Relaxed surfaces of MgAl18Zn2Hf3 (Pmm2)

Miller indices refer to the conventional cell with roughly a = 4.0 Å, b = 4.0 Å, c = 24.8 Å. A slab's termination, or an adsorbate's site, needn't be the most stable one. Unless it was free, the lattice is the bulk crystal's, which may come from another functional.

A (001) slab (18 Al, 3 Hf, 1 Mg and 2 Zn atoms), relaxed in r2SCAN with the first 12 atoms held:
24
Lattice="3.9774 0 0 0 3.9916 0 0 0 37.7935" pbc="T T F"
Al 1.989 0 6.232
Al 0 1.996 6.232
Al 1.989 1.996 8.25
Al 0 0 8.254
Al 1.989 0 10.279
Al 0 1.996 10.282
Al 0 0 12.317
Al 1.989 1.996 12.271
Al 1.989 0 14.339
Al 0 1.996 14.336
Al 0 0 16.434
Hf 1.989 1.996 16.468
Zn 1.989 0 18.49
Al 0 1.996 18.496
Hf 1.989 1.996 20.493
Al 0 0 20.616
Al 1.989 0 22.725
Al 0 1.996 22.729
Hf 0 0 24.918
Al 1.989 1.996 24.889
Zn 1.989 0 27.048
Al 0 1.996 27.035
Al 1.989 1.996 28.972
Mg 0 0 29.353

A (001) slab with H added as an adsorbate (72 Al, 1 H, 12 Hf, 4 Mg and 8 Zn atoms), relaxed in r2SCAN with the first 48 atoms held:
97
Lattice="0 7.9832 0 -7.9548 -3.9916 0 0 0 37.7935" pbc="T T F"
Al -3.977 -1.996 6.232
Al -5.966 0 6.232
Al -1.989 0 6.232
Al -3.977 1.996 6.232
Al 0 1.996 6.232
Al -5.966 3.992 6.232
Al -1.989 3.992 6.232
Al 0 5.987 6.232
Al -5.966 -1.996 8.25
Al -5.966 1.996 8.25
Al -1.989 1.996 8.25
Al -1.989 5.987 8.25
Al -3.977 0 8.254
Al 0 0 8.254
Al -3.977 3.992 8.254
Al 0 3.992 8.254
Al -3.977 -1.996 10.282
Al -5.966 0 10.279
Al -1.989 0 10.279
Al -3.977 1.996 10.282
Al 0 1.996 10.282
Al -5.966 3.992 10.279
Al -1.989 3.992 10.279
Al 0 5.987 10.282
Al -5.966 -1.996 12.271
Al -3.977 0 12.317
Al 0 0 12.317
Al -5.966 1.996 12.271
Al -1.989 1.996 12.271
Al -3.977 3.992 12.317
Al 0 3.992 12.317
Al -1.989 5.987 12.271
Al -3.977 -1.996 14.336
Al -5.966 0 14.339
Al -1.989 0 14.339
Al -3.977 1.996 14.336
Al 0 1.996 14.336
Al -5.966 3.992 14.339
Al -1.989 3.992 14.339
Al 0 5.987 14.336
Al -3.977 0 16.434
Al 0 0 16.434
Al -3.977 3.992 16.434
Al 0 3.992 16.434
Hf -5.966 -1.996 16.468
Hf -5.966 1.996 16.468
Hf -1.989 1.996 16.468
Hf -1.989 5.987 16.468
Al -3.978 -1.997 18.493
Zn -5.967 -0.001 18.493
Zn -1.99 -0.001 18.493
Al -3.978 1.995 18.492
Al 0 1.995 18.492
Zn -5.967 3.991 18.493
Zn -1.99 3.991 18.493
Al -0.001 5.987 18.492
Hf -5.968 -1.998 20.504
Hf -5.969 1.994 20.501
Hf -1.991 1.994 20.499
Hf -1.99 5.986 20.502
Al -3.98 -0.002 20.606
Al -0.001 -0.001 20.608
Al -3.98 3.99 20.608
Al -0.001 3.989 20.607
Al -7.953 -1.999 22.733
Al -5.971 -0.004 22.731
Al -1.992 -0.002 22.724
Al -7.953 1.993 22.731
Al -3.985 1.995 22.729
Al -5.968 3.992 22.734
Al -1.99 3.988 22.727
Al -3.984 5.983 22.734
Al -2.001 1.991 24.842
Hf -7.947 -3.987 24.937
Al -5.967 -1.994 24.912
Hf -3.984 -0.005 24.915
Al -5.969 1.985 24.867
Hf -3.984 3.99 24.937
Hf -0.005 3.983 24.933
Al -1.985 5.989 24.855
Zn -2.007 -0.004 27.042
Al -3.961 1.946 27.032
Al -0.109 1.994 27.025
Zn -2.005 3.977 27.029
Al -3.922 6.006 27.024
Al -0.038 5.979 27.023
Zn -5.97 0.033 27.06
Zn -5.959 3.896 27.051
Al -5.984 -2.016 28.747
Al -2.002 1.912 29.036
Al -5.969 1.956 29
Al -2.051 6.01 28.991
Mg -3.926 3.926 29.224
Mg -0.102 4.024 29.241
Mg -0.024 7.907 29.26
Mg -4.065 -0.058 29.418
H -5.557 -1.511 30.263

A (001) slab with H added as an adsorbate (72 Al, 1 H, 12 Hf, 4 Mg and 8 Zn atoms), relaxed in r2SCAN with the first 48 atoms held:
97
Lattice="0 7.9832 0 -7.9548 -3.9916 0 0 0 37.7935" pbc="T T F"
Al -3.977 -1.996 6.232
Al -5.966 0 6.232
Al -1.989 0 6.232
Al -3.977 1.996 6.232
Al 0 1.996 6.232
Al -5.966 3.992 6.232
Al -1.989 3.992 6.232
Al 0 5.987 6.232
Al -5.966 -1.996 8.25
Al -5.966 1.996 8.25
Al -1.989 1.996 8.25
Al -1.989 5.987 8.25
Al -3.977 0 8.254
Al 0 0 8.254
Al -3.977 3.992 8.254
Al 0 3.992 8.254
Al -3.977 -1.996 10.282
Al -5.966 0 10.279
Al -1.989 0 10.279
Al -3.977 1.996 10.282
Al 0 1.996 10.282
Al -5.966 3.992 10.279
Al -1.989 3.992 10.279
Al 0 5.987 10.282
Al -5.966 -1.996 12.271
Al -3.977 0 12.317
Al 0 0 12.317
Al -5.966 1.996 12.271
Al -1.989 1.996 12.271
Al -3.977 3.992 12.317
Al 0 3.992 12.317
Al -1.989 5.987 12.271
Al -3.977 -1.996 14.336
Al -5.966 0 14.339
Al -1.989 0 14.339
Al -3.977 1.996 14.336
Al 0 1.996 14.336
Al -5.966 3.992 14.339
Al -1.989 3.992 14.339
Al 0 5.987 14.336
Al -3.977 0 16.434
Al 0 0 16.434
Al -3.977 3.992 16.434
Al 0 3.992 16.434
Hf -5.966 -1.996 16.468
Hf -5.966 1.996 16.468
Hf -1.989 1.996 16.468
Hf -1.989 5.987 16.468
Al -3.978 -1.995 18.492
Zn -5.966 0 18.493
Zn -1.989 0 18.493
Al -3.977 1.996 18.492
Al 0 1.996 18.492
Zn -5.966 3.992 18.493
Zn -1.989 3.992 18.493
Al 0 5.987 18.492
Hf -5.966 -1.995 20.503
Hf -5.966 1.996 20.5
Hf -1.989 1.996 20.5
Hf -1.988 5.988 20.5
Al -7.954 -3.991 20.607
Al -3.978 0 20.607
Al -3.978 3.992 20.607
Al 0.001 3.992 20.607
Al -7.951 -1.995 22.733
Al -3.981 -1.995 22.733
Al -5.966 -0.001 22.733
Al -1.988 0 22.725
Al -7.951 1.996 22.729
Al -3.981 1.996 22.729
Al -5.966 3.993 22.732
Al -1.989 3.992 22.725
Al -1.997 1.996 24.847
Al -1.98 5.988 24.847
Hf -7.951 -3.987 24.928
Al -5.966 -1.996 24.911
Hf -7.95 -0.004 24.931
Hf -3.982 -0.004 24.931
Al -5.966 1.998 24.866
Hf -3.981 3.996 24.928
Zn -1.985 0.004 27.033
Al -3.95 2.002 27.023
Al -0.08 1.997 27.025
Zn -1.992 3.996 27.033
Al -3.897 5.989 27.025
Al -0.027 5.994 27.023
Zn -5.966 0.07 27.059
Zn -5.966 3.938 27.064
Al -5.966 -1.981 28.732
Al -5.966 1.997 29
Al -1.945 2.008 29.006
Al -2.033 6 29.006
Mg -3.927 0.069 29.267
Mg -3.952 3.951 29.281
Mg -0.05 4.06 29.267
Mg -0.026 7.943 29.281
H -5.966 -2.094 30.357

A (001) slab with N added as an adsorbate (72 Al, 12 Hf, 4 Mg, 1 N and 8 Zn atoms), relaxed in r2SCAN with the first 48 atoms held:
97
Lattice="0 7.9832 0 -7.9548 -3.9916 0 0 0 37.7935" pbc="T T F"
Al -3.977 -1.996 6.232
Al -5.966 0 6.232
Al -1.989 0 6.232
Al -3.977 1.996 6.232
Al 0 1.996 6.232
Al -5.966 3.992 6.232
Al -1.989 3.992 6.232
Al 0 5.987 6.232
Al -5.966 -1.996 8.25
Al -5.966 1.996 8.25
Al -1.989 1.996 8.25
Al -1.989 5.987 8.25
Al -3.977 0 8.254
Al 0 0 8.254
Al -3.977 3.992 8.254
Al 0 3.992 8.254
Al -3.977 -1.996 10.282
Al -5.966 0 10.279
Al -1.989 0 10.279
Al -3.977 1.996 10.282
Al 0 1.996 10.282
Al -5.966 3.992 10.279
Al -1.989 3.992 10.279
Al 0 5.987 10.282
Al -5.966 -1.996 12.271
Al -3.977 0 12.317
Al 0 0 12.317
Al -5.966 1.996 12.271
Al -1.989 1.996 12.271
Al -3.977 3.992 12.317
Al 0 3.992 12.317
Al -1.989 5.987 12.271
Al -3.977 -1.996 14.336
Al -5.966 0 14.339
Al -1.989 0 14.339
Al -3.977 1.996 14.336
Al 0 1.996 14.336
Al -5.966 3.992 14.339
Al -1.989 3.992 14.339
Al 0 5.987 14.336
Al -3.977 0 16.434
Al 0 0 16.434
Al -3.977 3.992 16.434
Al 0 3.992 16.434
Hf -5.966 -1.996 16.468
Hf -5.966 1.996 16.468
Hf -1.989 1.996 16.468
Hf -1.989 5.987 16.468
Al -3.977 -1.996 18.491
Zn -5.966 -0.001 18.491
Zn -1.988 0.001 18.491
Al -3.977 1.996 18.491
Al 0 1.996 18.494
Zn -5.966 3.992 18.491
Zn -1.988 3.991 18.491
Al 0 5.987 18.491
Hf -5.968 -1.996 20.497
Hf -5.965 1.996 20.495
Hf -1.987 1.996 20.497
Hf -1.99 5.988 20.495
Al -3.977 0 20.613
Al 0 0 20.61
Al -3.977 3.992 20.613
Al 0 3.992 20.61
Al -5.971 0.003 22.725
Al -1.984 -0.002 22.725
Al -3.984 1.996 22.723
Al 0 1.996 22.736
Al -5.971 3.99 22.725
Al -1.984 3.994 22.725
Al -3.971 5.988 22.723
Al 0 5.988 22.735
Al -5.96 -1.995 24.89
Hf -3.977 0 24.901
Hf 0 0.004 24.943
Al -5.964 1.996 24.886
Al -1.995 1.996 24.89
Hf -3.977 3.992 24.901
Hf 0 3.989 24.943
Al -1.99 5.988 24.886
Zn -5.931 0.016 27.007
Zn -2.024 -0.015 27.007
Al -3.99 1.996 26.998
Al 0 1.996 27.001
Zn -5.931 3.976 27.007
Zn -2.024 4.008 27.007
Al -3.965 5.988 26.998
Al 0 5.988 27.036
Al -6.025 -1.995 28.922
Al -1.93 1.996 28.922
Al -5.906 1.996 28.981
N 0 1.996 29.01
Al -2.048 5.988 28.981
Mg -3.977 0 29.321
Mg -3.977 3.992 29.321
Mg 0 4.104 29.286
Mg 0 7.872 29.285

A (001) slab with N added as an adsorbate (72 Al, 12 Hf, 4 Mg, 1 N and 8 Zn atoms), relaxed in r2SCAN with the first 48 atoms held:
97
Lattice="0 7.9832 0 -7.9548 -3.9916 0 0 0 37.7935" pbc="T T F"
Al -3.977 -1.996 6.232
Al -5.966 0 6.232
Al -1.989 0 6.232
Al -3.977 1.996 6.232
Al 0 1.996 6.232
Al -5.966 3.992 6.232
Al -1.989 3.992 6.232
Al 0 5.987 6.232
Al -5.966 -1.996 8.25
Al -5.966 1.996 8.25
Al -1.989 1.996 8.25
Al -1.989 5.987 8.25
Al -3.977 0 8.254
Al 0 0 8.254
Al -3.977 3.992 8.254
Al 0 3.992 8.254
Al -3.977 -1.996 10.282
Al -5.966 0 10.279
Al -1.989 0 10.279
Al -3.977 1.996 10.282
Al 0 1.996 10.282
Al -5.966 3.992 10.279
Al -1.989 3.992 10.279
Al 0 5.987 10.282
Al -5.966 -1.996 12.271
Al -3.977 0 12.317
Al 0 0 12.317
Al -5.966 1.996 12.271
Al -1.989 1.996 12.271
Al -3.977 3.992 12.317
Al 0 3.992 12.317
Al -1.989 5.987 12.271
Al -3.977 -1.996 14.336
Al -5.966 0 14.339
Al -1.989 0 14.339
Al -3.977 1.996 14.336
Al 0 1.996 14.336
Al -5.966 3.992 14.339
Al -1.989 3.992 14.339
Al 0 5.987 14.336
Al -3.977 0 16.434
Al 0 0 16.434
Al -3.977 3.992 16.434
Al 0 3.992 16.434
Hf -5.966 -1.996 16.468
Hf -5.966 1.996 16.468
Hf -1.989 1.996 16.468
Hf -1.989 5.987 16.468
Al -3.977 -1.996 18.491
Zn -5.966 0 18.491
Zn -1.99 0 18.492
Al -3.977 1.996 18.491
Al 0 1.996 18.491
Zn -5.966 3.992 18.492
Zn -1.988 3.992 18.492
Al 0 5.987 18.491
Hf -5.966 -1.995 20.498
Hf -5.966 1.995 20.498
Hf -1.989 1.996 20.5
Hf -1.989 5.987 20.5
Al -3.977 0 20.6
Al 0 0 20.606
Al -3.978 3.992 20.606
Al -0.001 3.992 20.6
Al -3.976 -1.994 22.728
Al -5.966 0 22.725
Al -1.985 0 22.726
Al -3.976 1.994 22.728
Al -0.002 1.997 22.728
Al -5.966 3.992 22.727
Al -1.992 3.992 22.726
Al -0.002 5.986 22.728
Al -5.966 -1.994 24.855
Hf -3.962 0 24.924
Hf -0.001 0 24.935
Al -5.966 1.994 24.855
Al -1.989 1.996 24.865
Hf -3.976 3.992 24.935
Hf -0.015 3.992 24.924
Al -1.989 5.987 24.865
Zn -5.966 0 26.901
Zn -5.966 3.992 26.924
Al -3.907 1.98 27.012
Al -0.07 2.012 27.012
Al -3.907 6.003 27.012
Al -0.07 5.972 27.012
Zn -1.978 0 27.077
Zn -2 3.992 27.077
Al -5.966 -1.829 28.827
Al -5.966 1.829 28.827
Al -1.989 1.996 29.041
Al -1.989 5.987 29.041
Mg -7.858 3.992 29.222
Mg -4.074 3.992 29.222
N -5.966 0 29.335
Mg -3.877 0 29.412
Mg -0.1 3.992 29.412
